Relaxed surfaces of Hf2Ta4Sb5Te2Rh5Os2 (C2)

Miller indices refer to the conventional cell with roughly a = 13.8 Å, b = 6.2 Å, c = 9.8 Å, beta = 98.2°. A slab's termination, or an adsorbate's site, needn't be the most stable one. Unless it was free, the lattice is the bulk crystal's, which may come from another functional.

A (001) slab (4 Hf, 4 Os, 10 Rh, 10 Sb, 8 Ta and 4 Te atoms), relaxed in r2SCAN with the first 20 atoms held:
40
Lattice="6.2263 0 0 -3.1132 6.8987 0 0 0 33.6068" pbc="T T F"
Rh -1.605 6.193 12.35
Sb -0.089 4.133 13.028
Ta 3.044 4.135 12.993
Os 4.592 2.042 13.698
Ta 0.009 6.894 14.437
Sb 3.126 6.866 14.51
Rh 1.491 4.828 14.944
Hf 0.042 2.759 15.804
Te 3.169 2.923 15.875
Rh 1.734 0.788 16.407
Sb 0.053 5.487 17.2
Rh -1.379 3.288 17.993
Te 0.055 1.153 18.525
Hf 3.155 1.317 18.596
Rh 1.491 6.146 19.457
Sb 3.126 4.108 19.89
Ta 0.009 4.081 19.964
Os 1.479 2.034 20.702
Sb -0.089 6.842 21.373
Ta 3.044 6.839 21.408
Sb 2.919 0.086 7.634
Rh -1.369 4.756 8.412
Te 0.084 2.558 8.772
Hf 3.141 2.69 8.922
Rh 4.598 0.683 9.777
Sb 3.1 5.525 10.19
Ta 0.004 5.492 10.269
Os 1.501 3.443 11
Ta -0.066 1.366 11.698
Sb 3.02 1.353 11.699
Rh -1.624 4.784 22.057
Sb -0.103 2.745 22.707
Ta 3.035 2.707 22.726
Os 4.625 0.641 23.377
Ta -0.03 5.52 24.101
Sb 3.071 5.425 24.258
Rh 1.447 3.401 24.637
Hf 0.041 1.362 25.397
Te 3.288 1.581 25.713
Rh -1.377 6.365 25.916

A (001) slab (8 Hf, 8 Os, 20 Rh, 20 Sb, 16 Ta and 8 Te atoms), relaxed in r2SCAN:
80
Lattice="6.2263 0 0 0 13.7974 0 0 0 34.4002" pbc="T T F"
Sb 2.889 0.084 7.662
Rh 4.881 4.693 8.439
Rh 1.745 11.631 8.431
Te 3.16 9.413 8.738
Te 0.185 2.537 8.752
Hf 6.19 9.577 8.944
Hf 3.23 2.738 8.964
Rh 4.619 0.688 9.771
Rh 1.408 7.577 9.762
Sb 3.077 5.573 10.133
Sb 6.216 12.411 10.192
Ta 6.201 5.471 10.301
Ta 3.128 12.386 10.269
Os 1.53 3.448 11.013
Os 4.621 10.338 10.999
Sb 3.037 1.347 11.705
Ta 6.179 1.375 11.696
Sb 6.117 8.244 11.699
Ta 3.032 8.265 11.676
Rh 4.604 6.192 12.345
Rh 1.507 13.092 12.342
Ta 3.061 4.147 12.987
Sb 6.155 4.138 13.034
Sb 3.032 11.026 13.028
Ta 6.168 11.038 12.99
Os 4.615 2.044 13.7
Os 1.483 8.942 13.694
Ta 0.014 6.894 14.439
Ta 3.137 13.793 14.44
Sb 3.128 6.876 14.504
Sb 0.025 13.765 14.508
Rh 1.504 4.831 14.949
Rh 4.615 11.726 14.942
Hf 0.059 2.759 15.806
Hf 3.162 9.657 15.803
Te 3.184 2.926 15.874
Te 0.063 9.822 15.877
Rh 1.75 0.787 16.405
Rh 4.855 7.686 16.407
Sb 0.064 5.489 17.201
Sb 3.177 12.384 17.199
Rh 4.863 3.289 17.995
Rh 1.742 10.187 17.993
Te 0.071 1.15 18.526
Te 3.176 8.051 18.524
Hf 3.173 1.317 18.594
Hf 0.049 8.216 18.598
Rh 1.502 6.147 19.459
Rh 4.617 13.042 19.451
Sb 3.139 4.108 19.892
Sb 0.015 10.997 19.896
Ta 0.024 4.081 19.96
Ta 3.127 10.979 19.962
Os 1.501 2.032 20.7
Os 4.597 8.932 20.706
Ta 3.054 6.836 21.41
Sb 6.145 6.847 21.373
Sb 3.042 13.735 21.366
Ta 6.175 13.727 21.413
Rh 4.62 4.781 22.058
Rh 1.491 11.681 22.055
Ta 3.066 2.701 22.704
Sb 6.15 2.729 22.695
Sb 3.003 9.629 22.701
Ta 6.145 9.609 22.725
Os 4.643 0.628 23.387
Os 1.508 7.535 23.401
Ta 0.015 5.487 24.131
Ta 3.088 12.403 24.099
Sb 3.102 5.462 24.209
Sb 6.19 12.3 24.267
Rh 1.505 3.388 24.629
Rh 4.521 10.296 24.639
Hf 0.117 1.338 25.436
Hf 3.077 8.296 25.456
Te 3.298 1.539 25.648
Te 0.047 8.46 25.662
Rh 4.858 6.242 25.969
Rh 1.768 13.181 25.961
Sb 6.002 3.992 26.738

A (421) slab (10 Hf, 10 Os, 25 Rh, 25 Sb, 20 Ta and 10 Te atoms), relaxed in r2SCAN with the first 20 atoms held:
100
Lattice="13.1469 0 0 -1.4769 14.4654 0 0 0 24.0446" pbc="T T F"
Sb 10.185 0.895 11.918
Rh 1.991 1.526 11.896
Ta 1.357 4.035 11.927
Os 3.567 5.581 11.912
Ta 2.906 8.121 11.941
Te 0.042 9.382 11.882
Rh 5.054 9.708 11.949
Sb 7.215 11.235 11.923
Os 6.527 13.796 11.945
Hf 7.3 2.025 11.999
Rh 9.585 3.402 11.979
Sb 11.581 5.143 11.972
Sb 5.868 7.122 12.012
Hf 10.162 10.28 12.026
Ta 4.339 12.342 11.976
Sb 1.422 13.393 12.021
Ta 11.63 14.383 12.003
Rh 11.107 7.79 12.06
Te 4.28 2.941 12.163
Rh -0.893 11.93 12.157
Te 11.823 5.093 7.338
Sb 5.846 7.02 7.304
Sb 7.449 11.061 7.318
Sb 10.395 0.858 7.439
Sb 0.109 9.228 7.423
Te 1.518 13.287 7.445
Sb 4.2 3.044 7.601
Os 1.958 1.43 7.672
Ta 1.366 3.964 7.687
Rh 3.491 5.623 7.732
Hf 8.734 6.089 7.727
Ta 2.857 8.162 7.725
Os 5.023 9.62 7.732
Hf 4.452 12.227 7.706
Rh 6.707 13.611 7.747
Ta 11.613 14.3 7.719
Rh 9.662 3.598 7.788
Rh 10.876 7.749 7.763
Ta 10.26 10.255 7.773
Rh -0.874 11.812 7.776
Te 6.627 0.1 9.678
Hf 3.552 0.939 9.743
Ta 5.044 5.104 9.743
Rh 7.122 6.653 9.666
Ta 6.436 9.193 9.694
Os 8.737 10.695 9.739
Ta 7.997 13.228 9.727
Rh 11.675 0.366 9.818
Sb 0.601 1.94 9.792
Ta 10.889 3.012 9.772
Sb 7.979 4.047 9.813
Os -0.04 4.489 9.767
Sb 2.092 6.069 9.792
Hf 12.372 7.181 9.755
Rh 1.533 8.566 9.794
Sb 3.501 10.305 9.823
Rh 3.107 12.919 9.844
Rh 5.669 2.633 9.911
Sb 10.964 12.28 9.883
Te 9.385 8.066 9.957
Te 8.079 4.28 14
Sb 3.562 10.249 14.038
Sb 6.412 0.042 14.097
Os 11.664 0.407 14.131
Sb 0.745 1.95 14.118
Rh 0.014 4.522 14.136
Sb 2.124 6.085 14.115
Os 1.467 8.631 14.085
Rh 8.545 10.837 14.145
Rh 3.005 12.754 14.15
Rh 6.012 2.667 14.214
Ta 10.955 2.958 14.161
Ta 12.387 7.141 14.18
Sb 9.488 8.263 14.239
Ta 6.506 9.246 14.248
Ta 7.908 13.385 14.17
Hf 5.055 5.175 14.3
Hf 0.69 11.385 14.26
Rh 7.2 6.782 14.379
Te 10.824 12.225 14.389
Os 9.471 3.487 16.092
Rh 6.431 13.968 16.147
Rh 2.231 1.654 16.161
Ta 7.339 2.075 16.184
Ta 1.479 3.986 16.198
Rh 11.137 7.446 16.208
Ta 2.814 8.223 16.174
Os 4.936 9.8 16.163
Ta 4.332 12.326 16.194
Hf 0.1 0.04 16.298
Rh 3.482 5.65 16.287
Hf 8.885 6.078 16.305
Rh -0.537 12.039 16.315
Sb 7.133 11.37 16.427
Sb 0.138 9.189 16.484
Sb 10.289 0.885 16.557
Sb 4.559 3.071 16.624
Sb 11.867 4.872 16.582
Te 1.707 13.449 16.615
Te 5.82 7.196 16.652

A (30-1) slab (10 Hf, 10 Os, 25 Rh, 25 Sb, 20 Ta and 10 Te atoms), relaxed in r2SCAN:
100
Lattice="6.2263 0 0 0 30.6315 0 0 0 24.0632" pbc="T T F"
Sb 5.95 28.249 7.348
Sb 5.99 6.776 7.365
Te 0.009 11.043 7.37
Sb 0.411 2.219 7.645
Sb 6.095 15.341 7.555
Sb 6.079 19.62 7.553
Te 6.109 23.857 7.574
Rh 1.491 30.33 7.613
Rh 1.422 4.664 7.732
Hf 3.196 10.958 7.656
Ta 3.009 6.745 7.786
Os 1.612 8.803 7.833
Rh 1.712 13.235 7.844
Hf 3.06 23.849 7.841
Os 1.481 26.147 7.838
Ta 2.963 28.226 7.76
Ta 3.134 15.351 7.869
Rh 1.601 17.474 7.912
Ta 3.102 19.682 7.926
Rh 1.631 21.653 8.055
Te 3.25 0.119 9.533
Hf 0.087 30.512 9.637
Sb 3.161 4.302 9.655
Ta 0.024 4.459 9.711
Rh 4.838 10.918 9.689
Rh 4.926 2.269 9.804
Rh 4.595 6.605 9.794
Ta 0.044 8.774 9.798
Hf 0.055 13.147 9.829
Ta 6.185 26.249 9.835
Os 4.553 28.347 9.793
Os 4.55 15.329 9.933
Ta 6.199 17.447 9.891
Rh 4.626 19.527 9.929
Sb 3.072 26.158 9.891
Sb 3.171 8.911 9.974
Te 3.177 12.991 10.021
Sb 3.071 17.499 10.009
Rh 4.614 24.133 9.961
Sb 3.243 21.83 10.061
Rh 1.779 30.571 11.716
Hf 3.206 2.199 11.863
Os 1.517 4.421 11.898
Ta 3.046 6.526 11.918
Te 0.104 2.076 12.034
Sb 6.15 6.554 11.958
Rh 1.499 8.594 11.978
Sb 0.058 10.928 12.032
Te 0.104 19.781 12.029
Rh 1.544 26.244 12.032
Ta 3.138 28.436 11.955
Sb 0.04 28.503 12.009
Rh 1.499 13.263 12.085
Ta 3.046 15.33 12.146
Sb 6.15 15.303 12.106
Sb 0.04 23.985 12.054
Ta 3.138 24.052 12.109
Os 1.517 17.436 12.166
Hf 3.206 19.658 12.2
Rh 1.779 21.917 12.347
Sb 3.243 0.027 14.002
Te 3.177 8.866 14.042
Rh 4.626 2.33 14.134
Sb 3.071 4.358 14.054
Os 4.55 6.528 14.13
Sb 3.171 12.946 14.089
Rh 4.614 28.355 14.102
Ta 6.199 4.41 14.172
Hf 0.055 8.71 14.234
Ta 6.185 26.24 14.229
Sb 3.072 26.33 14.172
Ta 0.044 13.083 14.266
Rh 4.595 15.252 14.27
Rh 4.926 19.588 14.259
Os 4.553 24.141 14.27
Rh 4.838 10.939 14.374
Ta 0.024 17.398 14.353
Sb 3.161 17.555 14.408
Hf 0.087 21.976 14.426
Te 3.25 21.738 14.531
Rh 1.631 0.204 16.008
Ta 3.102 2.175 16.137
Rh 1.601 4.382 16.151
Ta 3.134 6.505 16.194
Rh 1.712 8.622 16.219
Os 1.612 13.054 16.23
Os 1.481 26.341 16.225
Hf 3.06 28.639 16.222
Ta 3.009 15.112 16.277
Rh 1.422 17.193 16.331
Ta 2.963 24.262 16.303
Hf 3.196 10.899 16.408
Sb 0.411 19.638 16.418
Rh 1.491 22.158 16.45
Sb 6.079 2.237 16.51
Sb 6.095 6.516 16.509
Te 6.109 28.631 16.49
Te 0.009 10.814 16.693
Sb 5.99 15.081 16.698
Sb 5.95 24.24 16.715

A (10-1) slab (6 Hf, 6 Os, 15 Rh, 15 Sb, 12 Ta and 6 Te atoms), relaxed in r2SCAN:
60
Lattice="6.2263 0 0 0 15.7323 0 0 0 29.2738" pbc="T T F"
Rh 4.332 2.003 7.772
Rh 1.783 14.612 8.306
Sb 2.664 3.942 8.48
Ta 5.982 3.551 8.889
Sb 6.154 0.553 9.039
Ta 3.055 0.658 9.376
Te 3.343 13.1 9.772
Os 4.65 5.361 9.916
Hf 0.104 13.291 9.882
Sb 0.098 10.347 10.303
Rh 1.429 2.41 10.498
Te 3.135 7.488 10.775
Hf 0.107 7.377 10.886
Os 4.635 15.183 11.091
Ta 3.158 4.26 11.591
Rh 1.585 12.249 11.737
Sb 0.029 4.349 11.801
Ta 6.169 1.203 12.237
Sb 3.045 1.246 12.293
Rh 4.87 9.051 12.287
Rh 1.747 6.139 12.632
Sb 6.209 13.939 12.878
Ta 3.097 13.966 12.879
Rh 4.635 2.956 13.348
Sb 3.191 10.884 13.329
Ta 0.053 10.896 13.352
Te 0.082 7.727 14.03
Hf 3.191 7.884 13.954
Os 1.511 15.725 14.079
Sb 3.142 4.87 14.637
Rh 4.674 12.736 14.637
Te 0.082 2.013 15.243
Os 1.511 9.746 15.195
Hf 3.191 1.856 15.319
Rh 4.635 6.784 15.926
Ta 0.053 14.575 15.922
Sb 3.191 14.587 15.945
Ta 3.097 11.506 16.395
Sb 6.209 11.532 16.396
Rh 1.747 3.601 16.641
Rh 4.87 0.688 16.986
Sb 3.045 8.493 16.981
Ta 6.169 8.536 17.037
Sb 0.029 5.39 17.473
Rh 1.585 13.223 17.536
Ta 3.158 5.479 17.683
Os 4.635 10.288 18.182
Hf 0.107 2.362 18.388
Te 3.135 2.252 18.499
Rh 1.429 7.329 18.776
Sb 0.098 15.125 18.971
Os 4.65 4.379 19.358
Hf 0.104 12.181 19.392
Te 3.343 12.372 19.502
Ta 3.055 9.082 19.898
Sb 6.154 9.186 20.235
Ta 5.982 6.188 20.384
Sb 2.664 5.798 20.794
Rh 1.783 10.86 20.967
Rh 4.332 7.736 21.502
